Relaxed structures: P42/mnm SnO2(100) on P-4m2 AlGaAs2(100) [zincblende (110)]

3 cells of SnO2(100) on 2 of AlGaAs2(100), with [01-1] along [001]; the film is strained by +1.9% and −2.7% in the plane and +0.8% along its normal. The learned potential PET-MAD placed the film on the substrate, for up to three pairs of terminations. DFT then relaxed up to 6 Å on each side of the interface, with the rest of the substrate held and the rest of the film rigid, and the same atoms of each slab alone.

The interface (12 Al, 24 As, 12 Ga, 48 O and 24 Sn atoms), relaxed in r2SCAN+rVV10:
120
Lattice="0 5.6719 0 -7.9918 0 0 0 0 56" pbc="T T F"
As -5.997 4.082 6.692
As -2.001 4.082 6.692
Ga -3.999 5.254 7.384
Ga -0.003 5.254 7.384
Al -5.994 2.846 8.824
Al -1.998 2.846 8.824
As -3.998 1.431 8.941
As -0.002 1.431 8.941
As -5.991 4.216 10.896
As -1.995 4.216 10.896
Ga -7.988 5.653 10.939
Ga -3.992 5.653 10.939
As -3.996 1.421 12.918
As 0 1.421 12.918
Al -5.994 2.836 12.918
Al -1.998 2.836 12.918
Ga -3.996 0 14.915
Ga 0 0 14.915
As -5.994 4.251 14.915
As -1.998 4.251 14.915
As -3.996 1.421 16.913
As 0 1.421 16.913
Al -5.994 2.836 16.913
Al -1.998 2.836 16.913
Ga -3.996 0 18.911
Ga 0 0 18.911
As -5.994 4.251 18.911
As -1.998 4.251 18.911
As -3.996 1.421 20.909
As 0 1.421 20.909
Al -5.994 2.836 20.909
Al -1.998 2.836 20.909
Ga -3.996 0 22.907
Ga 0 0 22.907
As -5.994 4.251 22.907
As -1.998 4.251 22.907
As -4.011 1.403 24.935
As -0.022 1.433 24.88
Al -5.998 2.828 24.912
Al -2.032 2.843 24.904
Ga -0.024 5.641 26.834
As -6.024 4.242 26.916
As -2.041 4.244 26.902
Ga -4.048 0.02 26.983
As -0.01 1.55 28.724
Al -2.294 2.807 28.894
Al -5.877 2.901 28.952
As -4.159 1.204 29.127
O -7.888 0.175 30.029
O -2.723 4.06 30.028
O -5.687 3.815 30.495
Sn -6.51 5.474 31.427
Sn -1.252 1.701 31.504
Sn -3.847 3.715 31.564
O -7.316 1.456 32.374
O -4.705 5.346 32.395
O -2.155 3.303 32.644
O -7.415 4.304 32.846
O -4.712 2.437 32.891
O -2.058 0.491 32.972
Sn -6.552 2.66 33.848
Sn -3.875 0.803 33.911
Sn -1.235 4.537 33.927
O -5.728 1.002 34.802
O -0.377 2.872 34.812
O -3.089 4.81 34.861
O -5.736 3.838 35.317
O -0.398 0.046 35.352
O -3.062 1.958 35.358
Sn -1.22 1.728 36.279
Sn -3.884 3.619 36.279
Sn -6.548 5.509 36.279
O -7.362 1.52 37.202
O -2.034 3.41 37.202
O -4.698 5.301 37.202
O -2.033 0.574 37.751
O -4.697 2.464 37.751
O -7.361 4.355 37.751
Sn -3.883 0.782 38.674
Sn -6.547 2.672 38.674
Sn -1.219 4.563 38.674
O -5.734 0.989 39.595
O -0.406 2.88 39.595
O -3.07 4.77 39.595
O -0.408 0.043 40.149
O -3.072 1.934 40.149
O -5.736 3.825 40.149
Sn -1.22 1.728 41.068
Sn -3.884 3.619 41.068
Sn -6.548 5.509 41.068
O -7.362 1.52 41.991
O -2.034 3.41 41.991
O -4.698 5.301 41.991
O -2.033 0.574 42.54
O -4.697 2.464 42.54
O -7.361 4.355 42.54
Sn -3.883 0.782 43.463
Sn -6.547 2.672 43.463
Sn -1.219 4.563 43.463
O -5.741 0.984 44.365
O -0.413 2.874 44.365
O -3.077 4.765 44.365
O -0.415 0.036 44.952
O -3.079 1.926 44.952
O -5.743 3.817 44.952
Sn -1.215 1.733 45.851
Sn -3.879 3.623 45.851
Sn -6.543 5.514 45.851
O -7.322 1.568 46.724
O -1.994 3.458 46.724
O -4.659 5.349 46.724
O -1.953 0.679 47.419
O -4.617 2.57 47.419
O -7.281 4.461 47.419
Sn -3.915 0.731 48.277
Sn -6.579 2.622 48.277
Sn -1.251 4.513 48.277
O -5.595 1.184 49.291
O -0.267 3.075 49.291
O -2.931 4.966 49.291

The strained slab of P42/mnm SnO2(100) alone (48 O and 24 Sn atoms), relaxed in r2SCAN+rVV10:
72
Lattice="0 5.6719 0 -7.9918 0 0 0 0 32" pbc="T T F"
O -0.317 0.227 6.591
O -2.981 2.117 6.591
O -5.646 4.008 6.592
Sn -1.295 1.673 7.6
Sn -3.959 3.563 7.6
Sn -6.623 5.454 7.6
O -7.323 1.625 8.457
O -1.995 3.516 8.457
O -4.66 5.406 8.457
O -2.034 0.622 9.15
O -7.362 4.403 9.15
O -4.699 2.513 9.15
Sn -3.92 0.785 10.024
Sn -6.584 2.676 10.024
Sn -1.256 4.566 10.024
O -5.783 0.979 10.924
O -0.455 2.87 10.924
O -3.119 4.76 10.924
O -0.454 0.037 11.505
O -3.117 1.928 11.505
O -5.782 3.818 11.505
Sn -1.26 1.727 12.408
Sn -3.924 3.617 12.408
Sn -6.587 5.508 12.408
O -7.402 1.518 13.331
O -2.074 3.409 13.331
O -4.738 5.299 13.331
O -2.072 0.572 13.88
O -4.736 2.463 13.88
O -7.4 4.354 13.88
Sn -3.923 0.78 14.803
Sn -6.587 2.671 14.803
Sn -1.259 4.561 14.803
O -5.773 0.988 15.724
O -0.445 2.878 15.724
O -3.109 4.769 15.724
O -0.447 0.042 16.278
O -3.111 1.933 16.278
O -5.775 3.823 16.278
Sn -1.26 1.727 17.197
Sn -3.924 3.617 17.197
Sn -6.587 5.508 17.197
O -7.402 1.518 18.12
O -2.074 3.409 18.12
O -4.738 5.299 18.12
O -2.072 0.572 18.669
O -4.736 2.463 18.669
O -7.4 4.354 18.669
Sn -3.923 0.78 19.592
Sn -6.587 2.671 19.592
Sn -1.259 4.561 19.592
O -5.78 0.983 20.495
O -0.453 2.873 20.495
O -3.116 4.764 20.495
O -0.454 0.034 21.081
O -3.118 1.925 21.081
O -5.782 3.816 21.081
Sn -1.254 1.731 21.98
Sn -3.918 3.622 21.98
Sn -6.582 5.513 21.98
O -7.362 1.566 22.853
O -2.034 3.457 22.853
O -4.698 5.348 22.853
O -1.992 0.678 23.548
O -4.656 2.569 23.548
O -7.32 4.459 23.548
Sn -3.955 0.73 24.406
Sn -6.619 2.621 24.406
Sn -1.291 4.511 24.406
O -5.634 1.183 25.42
O -0.306 3.073 25.42
O -2.97 4.964 25.42

The interface (12 Al, 24 As, 12 Ga, 48 O and 24 Sn atoms), relaxed in r2SCAN+rVV10:
120
Lattice="0 5.6719 0 -7.9918 0 0 0 0 56" pbc="T T F"
As -4.005 1.241 6.645
As -0.009 1.241 6.645
Al -6.002 2.427 7.303
Al -2.006 2.427 7.303
Ga -3.996 0.022 8.793
Ga 0 0.022 8.793
As -5.995 4.26 8.885
As -1.999 4.26 8.885
As -3.999 1.405 10.859
As -0.003 1.405 10.859
Al -5.996 2.828 10.885
Al -2 2.828 10.885
Ga -3.996 0 12.87
Ga 0 0 12.87
As -5.994 4.251 12.87
As -1.998 4.251 12.87
As -3.996 1.421 14.868
As 0 1.421 14.868
Al -5.994 2.836 14.868
Al -1.998 2.836 14.868
Ga -3.996 0 16.866
Ga 0 0 16.866
As -5.994 4.251 16.866
As -1.998 4.251 16.866
As -3.996 1.421 18.864
As 0 1.421 18.864
Al -5.994 2.836 18.864
Al -1.998 2.836 18.864
Ga -3.996 0 20.862
Ga 0 0 20.862
As -5.994 4.251 20.862
As -1.998 4.251 20.862
As -3.996 1.421 22.86
As 0 1.421 22.86
Al -5.994 2.836 22.86
Al -1.998 2.836 22.86
As -5.997 4.279 24.828
Ga -3.975 5.671 24.849
As -1.985 4.223 24.896
Ga -0.01 5.669 24.855
As -4.031 1.504 26.785
Al -6.053 2.876 26.818
As -7.963 1.353 26.893
Al -1.947 2.789 26.92
Ga -4.186 5.531 28.526
As -1.954 4.515 28.742
Ga -7.614 5.637 28.937
As -5.9 3.926 28.969
O -4.179 0.522 30.339
O -2.535 3.759 30.34
O -7.247 1.084 30.403
Sn -0.326 3.094 31.311
Sn -5.636 1.261 31.577
Sn -3.003 5.16 31.719
O -6.409 2.895 32.431
O -1.154 4.945 32.403
O -3.904 1.01 32.721
O -6.462 0.034 32.968
O -1.173 2.03 32.962
O -3.841 3.858 32.984
Sn -0.319 0.358 33.907
Sn -2.96 2.243 34
Sn -5.68 4.072 33.966
O -7.527 4.327 34.846
O -2.144 0.555 34.894
O -4.811 2.473 34.925
O -7.48 1.513 35.379
O -2.161 3.404 35.428
O -4.84 5.273 35.41
Sn -5.646 1.286 36.342
Sn -0.318 3.177 36.342
Sn -2.982 5.068 36.342
O -3.796 1.078 37.265
O -6.46 2.968 37.265
O -1.133 4.859 37.265
O -6.459 0.132 37.814
O -1.131 2.023 37.814
O -3.795 3.913 37.814
Sn -0.318 0.34 38.737
Sn -2.982 2.231 38.737
Sn -5.646 4.121 38.737
O -2.168 0.547 39.658
O -4.832 2.438 39.658
O -7.496 4.329 39.658
O -7.498 1.492 40.211
O -2.17 3.383 40.211
O -4.834 5.274 40.211
Sn -5.646 1.286 41.131
Sn -0.318 3.177 41.131
Sn -2.982 5.068 41.131
O -3.796 1.078 42.054
O -6.46 2.968 42.054
O -1.133 4.859 42.054
O -6.459 0.132 42.603
O -1.131 2.023 42.603
O -3.795 3.913 42.603
Sn -0.318 0.34 43.526
Sn -2.982 2.231 43.526
Sn -5.646 4.121 43.526
O -2.175 0.542 44.428
O -4.839 2.433 44.428
O -7.503 4.323 44.428
O -7.505 1.484 45.014
O -2.177 3.375 45.014
O -4.841 5.266 45.014
Sn -5.641 1.291 45.914
Sn -0.313 3.182 45.914
Sn -2.977 5.072 45.914
O -3.757 1.126 46.787
O -6.421 3.017 46.787
O -1.093 4.907 46.787
O -6.379 0.238 47.482
O -1.051 2.128 47.482
O -3.715 4.019 47.482
Sn -0.349 0.29 48.34
Sn -3.013 2.18 48.34
Sn -5.677 4.071 48.34
O -2.029 0.743 49.354
O -4.693 2.633 49.354
O -7.357 4.524 49.354
